Relaxed structures from a DFT study of an O vacancy in a stack of amorphous HfO2 between W(110) electrodes with 6.2 more O per nm²

They can include metastable forms and reference structures, such as a clean host or a free molecule. Learned potentials proposed many of the starting structures, and made any amorphous part.

A periodic cell (Hf52O117W80), relaxed in HSE06:
249
Lattice="10.3903 0 0 -0.9665 10.9352 0 -1.0394 0.0606 28.8357" pbc="T T T"
W 0.148 2.034 0.031
W 7.889 2.572 0.019
W 5.165 3.376 0.014
W 2.503 6.706 -0.001
W 7.138 10.821 0.031
W 2.532 4.061 0.063
W -0.092 4.822 0.352
W 0.872 8.537 2.147
W 5.954 9.881 2.149
W 3.272 10.598 2.132
W 1.588 0.326 2.183
W 9.338 1.003 2.222
W 6.661 1.684 2.225
W 4.009 2.37 2.165
W 1.37 3.021 2.243
W 6.45 4.404 2.213
W 3.776 5.097 2.222
W 8.822 6.516 2.227
W 6.195 7.144 2.168
W 3.54 7.864 2.167
W 8.601 9.205 2.175
W 9.081 3.71 2.275
W 1.132 5.822 2.278
W 5.442 0.683 4.407
W 2.788 1.349 4.448
W 5.205 3.415 4.446
W 2.557 4.09 4.446
W 4.979 6.162 4.419
W 7.4 8.2 4.428
W 4.722 8.899 4.399
W 2.067 9.571 4.438
W -0.585 10.244 4.434
W 7.151 10.924 4.448
W 0.135 2.032 4.487
W 7.871 2.717 4.462
W -0.117 4.769 4.46
W 7.623 5.453 4.451
W 2.327 6.842 4.451
W -0.353 7.516 4.452
W 6.665 1.701 6.643
W 1.066 5.792 6.646
W 6.188 7.162 6.648
W 3.535 7.869 6.632
W 0.849 8.568 6.648
W 5.945 9.874 6.617
W 9.345 0.985 6.722
W 3.991 2.385 6.665
W 1.344 3.063 6.73
W 9.085 3.754 6.749
W 6.43 4.416 6.673
W 3.787 5.095 6.671
W 8.848 6.464 6.749
W 8.592 9.185 6.702
W 3.277 10.579 6.688
W 1.586 0.311 6.764
W 2.24 6.857 8.584
W 5.52 0.698 8.707
W 2.581 4.165 8.831
W 4.99 6.135 8.81
W 7.126 10.918 8.835
W 7.954 2.691 8.863
W 5.321 3.319 8.936
W -0.26 7.387 8.904
W 7.364 8.14 8.901
W 4.803 8.785 8.888
W -0.501 10.13 8.909
W 3.05 1.465 9.03
W 0.344 2.063 9.031
W 7.54 5.433 9.022
W 2.115 9.663 8.987
W -0.035 4.654 9.214
O 3.29 5.867 10.098
O 7.957 9.65 10.213
O 5.418 10.373 10.157
O 3.619 3.204 10.336
O 5.798 4.893 10.338
O 0.653 0.592 10.398
O 8.331 4.077 10.363
O 8.01 6.905 10.431
O 8.325 1.312 10.474
O 3.407 8.716 10.485
O 0.347 3.216 10.75
O 0.121 6.258 10.748
O 3.139 0.152 10.788
Hf 1.776 7.572 11.36
Hf 6.857 2.771 11.519
Hf 4.098 4.883 11.791
O 0.027 8.571 11.811
Hf 3.898 10.41 11.796
Hf 7.014 10.544 11.903
Hf 0.531 10.536 11.994
O 6.287 0.944 12.12
Hf 9.085 7.145 12.176
O 9.889 0.142 12.548
Hf -0.032 2.352 12.519
O 5.455 9.213 12.486
O 2.569 6.159 12.554
O 2.36 9.186 12.703
O 5.57 3.667 12.763
O 1.793 1.496 12.895
O 8.336 2.518 12.866
O 7.912 8.783 12.879
O 5.149 6.125 13.141
O 3.105 3.844 13.258
O 0.055 6.44 13.545
O 4.224 0.344 13.7
O 0.051 3.966 13.738
O 7.836 6.379 13.671
Hf 6.191 7.795 13.759
O 0.32 9.857 14.123
O 7.785 0.083 14.219
Hf 1.705 5.159 14.154
Hf 3.225 2.053 14.272
O -0.358 1.403 14.586
Hf 8.761 10.166 14.577
Hf 5.462 4.713 14.651
Hf 2.26 9.738 14.709
Hf 8.091 2.135 14.883
O 7.353 4.04 14.871
Hf 9.168 5.469 14.942
O 4.552 8.665 14.931
O 7.203 8.81 15.316
O 4.757 2.902 15.436
O 1.992 3.2 15.528
O 3.523 5.473 15.474
O 2.344 0.685 15.67
O 5.866 6.57 15.758
O 2.222 7.997 15.82
Hf 5.593 10.209 15.831
O 0.704 5.548 15.895
O -1.022 7.524 16.038
O 6.75 1.293 16.178
O 9.269 2.979 16.325
Hf 0.594 1.793 16.376
O 3.54 10.45 16.404
O -1.527 10.834 16.53
Hf 3.991 7.294 16.583
O 8.243 5.49 16.813
Hf 7.495 7.442 16.962
Hf 2.753 4.289 17.248
Hf 0.715 7.336 17.173
Hf 5.447 2.333 17.38
O 6.103 9.151 17.444
O 0.63 9.449 17.437
Hf 1.993 10.952 17.642
O 4.845 4.338 17.671
O 2.638 6.282 17.681
O 0.874 3.335 17.774
O 3.487 2.052 17.908
Hf 9.247 4.166 18.026
O 7.259 3.16 18.146
O 1.094 0.925 18.304
O 0.037 5.759 18.407
O 6.441 6.682 18.635
Hf -1.124 10.144 18.566
O 5.825 0.636 18.667
O 8.544 8.19 18.653
O 4.038 8.45 18.669
O 7.426 10.937 19.088
Hf 6.172 4.733 19.244
O 1.214 7.773 19.215
O 2.4 4.318 19.318
Hf 5.675 9.711 19.413
O -0.805 2.589 19.555
O 8.174 5.053 19.58
O 2.309 10.661 19.552
Hf 1.359 2.588 19.731
Hf 7.708 1.866 19.752
O 5.628 2.828 19.916
Hf 1.176 5.828 20.054
Hf 2.693 8.596 20.182
Hf 7.879 6.986 20.282
Hf 4.657 1.103 20.411
O -0.595 10.086 20.468
O 3.035 2.221 20.895
O 6.525 8.511 20.855
O 4.16 9.919 20.911
O -0.533 6.729 21.024
O 6.795 0.656 21.053
O 0.675 4.087 21.14
O 6.215 5.5 21.096
O 2.742 6.653 21.095
O 7.841 2.929 21.646
O 0.842 1.52 21.747
O 1.748 9.357 21.939
Hf 0.065 10.373 22.265
Hf -0.598 3.046 22.379
O 4.694 1.185 22.529
O 7.699 6.977 22.546
Hf 2.531 2.224 22.914
Hf 6.971 4.945 22.933
O 4.015 8.132 22.855
Hf 6.014 8.172 22.932
Hf 6.892 1.392 22.968
Hf -0.627 6.818 23.034
Hf 3.414 10.108 22.95
O 9.075 4.848 23.13
Hf 3.232 6.212 23.069
O -0.961 8.888 23.225
O 8.894 1.341 23.311
O 2.969 4.2 23.434
O 5.665 10.18 23.381
O 5.336 6.145 23.528
O 1.336 6.763 23.547
O 6.252 3.231 23.666
O 0.633 2.687 23.995
O 0.782 0.084 24.657
O 3 2.017 24.964
O 6.126 8.195 25.017
O 3.581 10.177 24.965
O 6.665 1.199 25.117
O -0.921 7.033 25.108
Hf -0.7 1.468 25.204
O 7.166 5.312 25.152
O 3.289 6.374 25.224
O 1.016 8.98 25.238
Hf -1.039 9.156 25.305
O 7.823 10.507 25.315
Hf 1.759 10.942 25.362
O 8.645 3.171 25.458
Hf 2.725 3.993 25.59
O 0.903 4.982 25.585
O 4.74 4.322 25.722
Hf 5.758 10.174 25.665
Hf 6.446 3.156 25.753
Hf 5.4 6.334 25.835
Hf 1.381 7.014 25.758
Hf -1.257 5.088 26.214
O 0.029 1.048 27.293
O 0.037 6.671 27.313
O 2.84 0.192 27.392
O 2.468 3.008 27.448
O 7.253 4.105 27.367
O 4.751 7.644 27.387
O -0.631 9.155 27.401
O 4.595 10.419 27.441
O 5.244 2.317 27.491
O 2.119 8.268 27.471
O 7.016 9.662 27.501
O -0.312 3.81 27.65
W 4.455 0.644 28.749
W 1.74 1.35 28.713
W 6.469 8.022 28.734
W 3.739 8.83 28.724
W 1.096 9.557 28.732
W -1.636 10.355 28.735
W 6.659 5.432 28.827
W 4.122 6.089 28.825
W -1.245 7.518 28.768

A periodic cell (Hf52O117W80), relaxed in HSE06:
249
Lattice="10.3903 0 0 -0.9665 10.9352 0 -1.0394 0.0606 28.8357" pbc="T T T"
W 2.902 1.345 0.046
W 7.959 2.56 0.027
W 5.262 3.377 0.044
W 7.768 5.369 0.014
W 5.217 6.039 0.035
W 2.55 6.703 0.022
W -0.177 7.471 0.004
W 0.267 2.012 0.107
W 2.596 4.078 0.098
W -0.482 10.333 0.158
W -0.023 4.804 0.374
W 6.04 9.871 2.15
W 1.666 0.305 2.247
W 6.754 1.667 2.235
W 4.078 2.361 2.218
W 6.521 4.396 2.24
W 6.267 7.142 2.192
W 3.608 7.853 2.21
W 0.959 8.503 2.22
W 8.663 9.206 2.202
W 3.371 10.571 2.19
W 9.395 1.016 2.272
W 1.438 3.025 2.305
W 9.152 3.713 2.312
W 3.849 5.091 2.259
W 1.199 5.815 2.313
W 8.887 6.505 2.258
W 5.523 0.675 4.438
W 4.801 8.887 4.433
W 2.869 1.352 4.51
W 0.208 2.022 4.526
W 7.939 2.715 4.5
W 5.288 3.41 4.479
W 2.623 4.086 4.482
W -0.053 4.763 4.5
W 7.693 5.45 4.488
W 5.046 6.154 4.453
W 2.395 6.832 4.488
W -0.292 7.511 4.484
W 7.465 8.191 4.465
W 2.137 9.569 4.477
W -0.517 10.239 4.48
W 7.222 10.914 4.474
W 6.73 1.691 6.673
W 4.056 2.376 6.689
W 6.488 4.406 6.705
W 3.852 5.09 6.703
W 1.126 5.791 6.681
W 6.25 7.151 6.685
W 3.6 7.861 6.663
W 0.914 8.564 6.68
W 8.651 9.177 6.738
W 6.008 9.863 6.653
W 3.347 10.569 6.724
W 1.647 0.308 6.797
W 9.405 0.982 6.761
W 1.403 3.065 6.762
W 9.148 3.746 6.787
W 8.903 6.456 6.786
W 2.302 6.851 8.618
W 5.571 0.686 8.737
W 5.045 6.122 8.846
W 7.996 2.684 8.897
W 5.371 3.309 8.944
W 2.625 4.16 8.858
W -0.189 7.39 8.922
W 7.417 8.127 8.943
W 4.853 8.767 8.92
W -0.457 10.128 8.938
W 7.173 10.911 8.861
W 3.089 1.455 9.047
W 2.154 9.672 9.012
W 0.404 2.064 9.062
W 7.59 5.429 9.057
W 0.017 4.659 9.243
O 3.347 5.849 10.113
O 7.99 9.644 10.245
O 5.453 10.355 10.19
O 3.656 3.182 10.349
O 0.642 0.591 10.428
O 8.351 4.059 10.4
O 5.826 4.84 10.384
O 8.334 1.313 10.513
O 7.956 6.873 10.504
O 3.419 8.711 10.503
O 3.129 0.167 10.817
O 0.378 3.223 10.779
O 0.113 6.279 10.77
Hf 1.761 7.586 11.383
Hf 6.839 2.793 11.534
Hf 4.09 4.867 11.816
O 0.007 8.587 11.82
Hf 3.886 10.425 11.801
Hf 6.991 10.549 11.911
Hf 0.521 10.547 12.021
O 6.266 0.957 12.123
Hf 9.067 7.158 12.195
Hf -0.068 2.358 12.534
O 5.432 9.22 12.51
O 9.865 0.147 12.565
O 2.55 6.155 12.553
O 2.339 9.197 12.712
O 5.539 3.649 12.803
O 1.758 1.503 12.919
O 8.304 2.534 12.889
O 7.89 8.792 12.896
O 5.129 6.115 13.154
O 3.07 3.841 13.273
O 0.044 6.451 13.564
O 4.197 0.351 13.715
O 7.818 6.386 13.685
O 0.016 3.978 13.755
Hf 6.161 7.794 13.765
O 0.293 9.861 14.137
O 7.745 0.093 14.228
Hf 1.683 5.166 14.16
Hf 3.192 2.052 14.29
O -0.397 1.419 14.591
Hf 8.724 10.167 14.556
Hf 5.425 4.706 14.674
Hf 2.234 9.737 14.721
Hf 8.045 2.137 14.902
O 7.318 4.046 14.89
Hf 9.146 5.475 14.946
O 4.513 8.667 14.94
O 7.165 8.811 15.317
O 4.707 2.903 15.463
O 1.948 3.198 15.546
O 3.481 5.479 15.476
O 2.306 0.686 15.687
O 5.827 6.568 15.758
O 2.181 7.992 15.82
Hf 5.555 10.217 15.835
O 0.683 5.534 15.918
O -1.057 7.504 16.031
O 6.694 1.3 16.197
Hf 0.554 1.802 16.377
O 9.212 2.952 16.363
O 3.491 10.446 16.413
O 8.802 10.835 16.5
Hf 3.954 7.301 16.586
O 8.215 5.481 16.819
Hf 7.446 7.429 16.949
Hf 0.678 7.327 17.178
Hf 2.684 4.31 17.259
Hf 5.376 2.342 17.407
O 6.079 9.166 17.446
O 0.578 9.442 17.419
O 4.783 4.35 17.674
O 2.602 6.298 17.686
Hf 1.941 10.942 17.652
O 0.8 3.325 17.798
O 3.406 2.049 17.948
Hf 9.196 4.18 18.038
O 7.212 3.177 18.15
O 1.012 0.909 18.308
O 0 5.755 18.426
Hf -1.212 10.122 18.47
O 6.378 6.677 18.612
O 8.49 8.162 18.614
O 3.997 8.476 18.642
O 5.742 0.631 18.655
O 7.373 10.972 19.044
Hf 6.119 4.752 19.248
O 1.175 7.764 19.211
O 2.35 4.33 19.314
Hf 5.612 9.733 19.408
O 8.129 5.08 19.584
O 2.224 10.673 19.573
Hf 7.625 1.861 19.725
Hf 1.343 2.563 19.735
O -0.874 2.653 19.715
O 5.533 2.823 19.857
Hf 1.124 5.827 20.084
Hf 2.663 8.561 20.178
Hf 7.843 7.007 20.286
Hf 4.569 1.108 20.415
O -0.728 9.907 20.366
O 6.471 8.521 20.83
O 4.089 9.909 20.918
O 6.731 0.64 21.002
O 2.97 2.24 20.965
O 6.179 5.547 21.087
O 2.711 6.637 21.096
O -0.577 6.761 21.061
O 0.724 4.086 21.196
O 0.719 1.464 21.579
O 7.643 2.973 21.61
O 1.676 9.287 21.865
Hf -0.028 10.31 22.082
Hf -0.749 3.043 22.15
O 4.69 1.149 22.505
O 7.642 7.033 22.574
Hf 6.749 1.401 22.926
Hf 6.915 4.951 22.926
O 3.913 8.151 22.877
Hf 5.921 8.183 22.908
Hf 2.283 2.333 22.967
O 9.005 4.856 23.017
Hf 3.306 10.104 22.961
O 8.797 1.282 23.095
Hf 3.152 6.223 23.095
Hf -0.71 6.877 23.086
O -0.945 9.006 23.312
O 5.531 10.182 23.345
O 2.412 0.275 23.369
O 2.853 4.247 23.486
O 5.259 6.144 23.505
O 1.268 6.826 23.573
O 6.178 3.245 23.684
O 0.43 2.613 23.82
Hf -1.008 1.432 24.996
O 2.862 2.153 25.011
O 5.98 8.178 24.97
O 3.498 10.293 24.974
O 6.83 1.236 25.091
O 7.137 5.323 25.146
O 7.698 10.41 25.123
O -0.95 7.081 25.162
O 3.232 6.381 25.255
O 0.958 9.081 25.297
O 8.624 3.218 25.442
Hf 2.638 0.141 25.498
O 0.597 0.286 25.464
Hf -1.102 9.23 25.498
O 0.857 5.023 25.6
Hf 5.676 10.14 25.631
Hf 2.711 4.092 25.696
Hf 6.458 3.195 25.76
O 4.735 4.348 25.751
Hf 5.379 6.343 25.831
Hf 1.326 7.092 25.767
Hf -1.247 5.097 26.28
O 6.816 9.452 27.275
O 7.32 4.102 27.381
O 0.044 6.71 27.359
O 4.73 7.592 27.412
O 2.875 0.237 27.505
O 5.317 2.316 27.484
O 2.541 3.022 27.527
O 2.136 8.272 27.499
O 4.578 10.41 27.458
O -0.646 9.204 27.552
O -0.252 3.776 27.665
W 6.526 8.036 28.698
W 3.786 8.831 28.741
W 4.567 0.665 28.798
W 1.173 9.588 28.816
W 6.209 10.851 28.783
